Relaxed structures: F-43m HoNiSb(110) on F-43m GaAs(110)

3 cells of HoNiSb(110) on 4 of GaAs(110), with [1-1-2] along [1-10]; the film is strained by +4.0% and +4.0% in the plane and −2.5% along its normal. The learned potential PET-MAD placed the film on the substrate, for up to three pairs of terminations. DFT then relaxed up to 6 Å on each side of the interface, with the rest of the substrate held and the rest of the film rigid, and the same atoms of each slab alone.

The interface (48 As, 48 Ga, 30 Ho, 30 Ni and 30 Sb atoms), relaxed in r2SCAN+rVV10:
186
Lattice="7.9899 0 0 0 11.2994 0 0 0 57.6" pbc="T T F"
As 3.987 1.229 6.808
As 7.982 1.229 6.808
As 3.987 6.878 6.808
As 7.982 6.878 6.808
Ga 1.99 2.421 7.477
Ga 5.985 2.421 7.477
Ga 1.99 8.071 7.477
Ga 5.985 8.071 7.477
Ga 3.994 0.015 8.961
Ga 7.989 0.015 8.961
Ga 3.994 5.665 8.961
Ga 7.989 5.665 8.961
As 1.995 4.246 9.061
As 5.99 4.246 9.061
As 1.995 9.896 9.061
As 5.99 9.896 9.061
As 3.994 1.387 11.027
As 7.989 1.387 11.027
As 3.994 7.037 11.027
As 7.989 7.037 11.027
Ga 1.997 2.811 11.059
Ga 5.992 2.811 11.059
Ga 1.997 8.46 11.059
Ga 5.992 8.46 11.059
Ga 0 0 13.04
Ga 3.995 0 13.04
As 1.998 4.237 13.04
As 5.992 4.237 13.04
Ga 0 5.65 13.04
Ga 3.995 5.65 13.04
As 1.998 9.887 13.04
As 5.992 9.887 13.04
As 0 1.412 15.038
As 3.995 1.412 15.038
Ga 1.998 2.825 15.038
Ga 5.992 2.825 15.038
As 0 7.062 15.038
As 3.995 7.062 15.038
Ga 1.998 8.475 15.038
Ga 5.992 8.475 15.038
Ga 0 0 17.035
Ga 3.995 0 17.035
As 1.998 4.237 17.035
As 5.992 4.237 17.035
Ga 0 5.65 17.035
Ga 3.995 5.65 17.035
As 1.998 9.887 17.035
As 5.992 9.887 17.035
As 0 1.412 19.033
As 3.995 1.412 19.033
Ga 1.998 2.825 19.033
Ga 5.992 2.825 19.033
As 0 7.062 19.033
As 3.995 7.062 19.033
Ga 1.998 8.475 19.033
Ga 5.992 8.475 19.033
Ga 0 0 21.03
Ga 3.995 0 21.03
As 1.998 4.237 21.03
As 5.992 4.237 21.03
Ga 0 5.65 21.03
Ga 3.995 5.65 21.03
As 1.998 9.887 21.03
As 5.992 9.887 21.03
As 0 1.412 23.028
As 3.995 1.412 23.028
Ga 1.998 2.825 23.028
Ga 5.992 2.825 23.028
As 0 7.062 23.028
As 3.995 7.062 23.028
Ga 1.998 8.475 23.028
Ga 5.992 8.475 23.028
Ga 4.022 0.017 25.029
As 6.009 4.295 25
Ga 0.055 5.641 25.011
Ga 3.931 5.59 24.986
As 1.999 9.939 25.021
As 6.003 9.879 25.015
Ga 7.976 0.025 25.061
As 1.972 4.137 25.071
As 3.896 7.026 26.917
Ga 5.948 8.306 26.879
As 4.117 1.523 26.992
As 0.057 7.057 26.986
Ga 1.99 8.562 27.035
Ga 1.985 2.713 27.117
Ga 6.068 3.008 27.052
As 7.893 1.384 27.158
Ga 4.288 11.288 28.823
As 1.998 10.241 28.881
As 5.841 9.353 29.004
As 2.012 4.187 29.103
Ga 0.113 5.809 29.093
Ga 7.6 11.069 29.074
As 6.038 4.3 29.157
Ga 3.839 6.079 29.163
Ho 0.455 2.296 30.977
Ho 3.547 9.333 31.006
Ni 0.862 10.448 31.035
Sb 5.644 0.661 31.152
Sb 0.746 7.638 31.225
Ni 5.772 3.229 31.314
Ho 5.928 6.055 31.268
Ni 3.286 6.704 31.402
Sb 3.312 4.103 31.528
Sb 1.863 0.227 33.165
Ho 7.212 9.67 33.184
Ni 1.785 3.029 33.282
Ni 4.587 10.629 33.272
Sb 7.163 3.998 33.353
Ni 7.244 6.92 33.408
Sb 4.564 7.781 33.435
Ho 4.451 2.092 33.496
Ho 1.78 5.863 33.503
Ni 0.541 10.609 35.438
Sb 5.888 0.213 35.485
Ho 0.512 2.086 35.483
Ni 5.904 3.078 35.543
Sb 3.192 4.018 35.546
Ho 5.869 5.884 35.529
Sb 0.531 7.845 35.522
Ho 3.18 9.693 35.466
Ni 3.234 6.882 35.563
Sb 1.877 0.256 37.66
Ho 4.514 2.122 37.661
Ni 1.889 3.089 37.661
Sb 7.203 4.022 37.66
Ho 1.851 5.888 37.661
Ni 7.216 6.856 37.661
Sb 4.54 7.789 37.66
Ho 7.177 9.655 37.661
Ni 4.552 10.622 37.661
Sb 5.872 0.256 39.823
Ho 0.519 2.122 39.824
Ni 5.884 3.089 39.824
Sb 3.208 4.022 39.823
Ho 5.846 5.888 39.824
Ni 3.221 6.856 39.824
Sb 0.545 7.789 39.823
Ho 3.182 9.655 39.824
Ni 0.558 10.622 39.824
Sb 1.877 0.256 41.986
Ho 4.514 2.122 41.987
Ni 1.889 3.089 41.987
Sb 7.203 4.022 41.986
Ho 1.851 5.888 41.987
Ni 7.216 6.856 41.987
Sb 4.54 7.789 41.986
Ho 7.177 9.655 41.987
Ni 4.552 10.622 41.987
Sb 5.872 0.256 44.149
Ni 5.884 3.089 44.15
Sb 3.208 4.022 44.149
Ni 3.221 6.856 44.15
Sb 0.545 7.789 44.149
Ni 0.558 10.622 44.15
Ho 0.519 2.122 44.15
Ho 5.846 5.888 44.15
Ho 3.182 9.655 44.15
Sb 1.877 0.256 46.312
Ho 4.514 2.122 46.313
Ni 1.889 3.089 46.313
Sb 7.203 4.022 46.312
Ho 1.851 5.888 46.313
Ni 7.216 6.856 46.313
Sb 4.54 7.789 46.312
Ho 7.177 9.655 46.313
Ni 4.552 10.622 46.313
Sb 5.876 0.261 48.519
Ho 0.511 2.116 48.5
Ni 5.861 3.075 48.51
Sb 3.212 4.027 48.519
Ho 5.837 5.883 48.5
Ni 3.197 6.841 48.51
Sb 0.549 7.794 48.519
Ho 3.174 9.649 48.5
Ni 0.534 10.608 48.51
Ni 1.827 3.055 50.497
Ni 7.154 6.821 50.497
Ni 4.49 10.588 50.497
Sb 1.929 0.297 50.743
Ho 4.531 2.137 50.671
Sb 7.256 4.064 50.743
Ho 1.867 5.904 50.671
Sb 4.593 7.83 50.743
Ho 7.194 9.67 50.671

The strained slab of F-43m HoNiSb(110) alone (30 Ho, 30 Ni and 30 Sb atoms), relaxed in r2SCAN+rVV10:
90
Lattice="7.9899 0 0 0 11.2994 0 0 0 33.6" pbc="T T F"
Sb 5.921 0.297 7.048
Sb 3.258 4.064 7.048
Sb 0.594 7.83 7.048
Ho 0.522 2.13 7.153
Ho 5.849 5.896 7.153
Ho 3.186 9.663 7.153
Ni 5.863 3.082 7.321
Ni 3.2 6.848 7.321
Ni 0.536 10.614 7.321
Sb 1.892 0.273 9.244
Ho 4.504 2.118 9.244
Ni 1.83 3.049 9.248
Sb 7.219 4.04 9.244
Ho 1.84 5.885 9.244
Ni 7.157 6.815 9.248
Sb 4.555 7.806 9.244
Ho 7.167 9.651 9.244
Ni 4.494 10.582 9.248
Sb 5.867 0.258 11.408
Ho 0.513 2.121 11.409
Ni 5.899 3.102 11.416
Sb 3.203 4.024 11.408
Ho 5.84 5.887 11.409
Ni 3.236 6.869 11.416
Sb 0.54 7.791 11.408
Ho 3.177 9.654 11.409
Ni 0.572 10.635 11.416
Sb 1.882 0.263 13.56
Ho 4.519 2.129 13.561
Ni 1.894 3.097 13.561
Sb 7.208 4.029 13.56
Ho 1.856 5.896 13.561
Ni 7.221 6.863 13.561
Sb 4.545 7.796 13.56
Ho 7.182 9.662 13.561
Ni 4.557 10.63 13.561
Sb 5.877 0.263 15.723
Ho 0.524 2.129 15.724
Ni 5.889 3.097 15.724
Sb 3.213 4.029 15.723
Ho 5.851 5.896 15.724
Ni 3.226 6.863 15.724
Sb 0.55 7.796 15.723
Ho 3.187 9.662 15.724
Ni 0.563 10.63 15.724
Sb 1.882 0.263 17.886
Ho 4.519 2.129 17.887
Ni 1.894 3.097 17.887
Sb 7.208 4.029 17.886
Ho 1.856 5.896 17.887
Ni 7.221 6.863 17.887
Sb 4.545 7.796 17.886
Ho 7.182 9.662 17.887
Ni 4.557 10.63 17.887
Sb 5.877 0.263 20.049
Ni 5.889 3.097 20.05
Sb 3.213 4.029 20.049
Ni 3.226 6.863 20.05
Sb 0.55 7.796 20.049
Ni 0.563 10.63 20.05
Ho 0.524 2.129 20.05
Ho 5.851 5.896 20.05
Ho 3.187 9.662 20.05
Sb 1.882 0.263 22.212
Ho 4.519 2.129 22.213
Ni 1.894 3.097 22.213
Sb 7.208 4.029 22.212
Ho 1.856 5.896 22.213
Ni 7.221 6.863 22.213
Sb 4.545 7.796 22.212
Ho 7.182 9.662 22.213
Ni 4.557 10.63 22.213
Sb 5.881 0.268 24.419
Ho 0.516 2.124 24.4
Ni 5.865 3.082 24.41
Sb 3.217 4.035 24.419
Ho 5.842 5.89 24.4
Ni 3.202 6.849 24.41
Sb 0.554 7.801 24.419
Ho 3.179 9.657 24.4
Ni 0.539 10.615 24.41
Ni 1.832 3.062 26.397
Ni 7.159 6.829 26.397
Ni 4.495 10.595 26.397
Sb 1.934 0.304 26.643
Ho 4.536 2.144 26.571
Sb 7.261 4.071 26.643
Ho 1.872 5.911 26.571
Sb 4.598 7.837 26.643
Ho 7.199 9.677 26.571
